Crystal record: Cd3InPAs2 (P-6m2)

Cd3InPAs2 was derived from Zn3InPAs2 (P-6m2; itself a randomly generated crystal) by replacing Zn by Cd.

The geometry is from PBE (VASP, 450 eV cutoff) under symmetry constraints. Values from the machine-learned potential PET-OMat-S follow a separate relaxation.

Computing times, on virtual CPUs of a shared server
Method | k-points | One run
PBE (VASP) | 11×11×4 | 2.8 min on 1 CPU
PET-OMat-S | n/a | under 1 s on 1 CPU
One run is the wall time to compute the 7-atom cell from scratch, at fixed geometry with those k-points, plus any analysis of its bands, orbitals and charges, which differs between methods.

A machine-learned potential finds that this structure, once disturbed, distorts and gains at least 69 meV per atom. The density of states is a broadened average over interpolated bands, and can be 20% or more from the value at the Fermi level itself. The formation energy's elemental references include orthorhombic P.

Hexagonal, P-6m2 (No. 187), with a = 4.304 Å, c = 11.278 Å
P 1f (2/3, 1/3, 1/2)
Cd 2i (2/3, 1/3, 0.2660), 1d (1/3, 2/3, 1/2)
As 2h (1/3, 2/3, 0.1558)
In 1a (0, 0, 0)

At 0 K, PET-OMat-S finds it unstable, with imaginary vibration at the zone centre (down to 51i cm⁻¹). In PBE it is unstable against its elements.

Property | Method and value
Formation energy (eV/atom) | PBE gives 0.036, PET-OMat-S gives 0.019
Volume per atom (Å³) | PBE gives 25.85, PET-OMat-S gives 25.83
Density of states at E_F (states/eV per atom) | PBE gives 0.56

It has no band gap in PBE.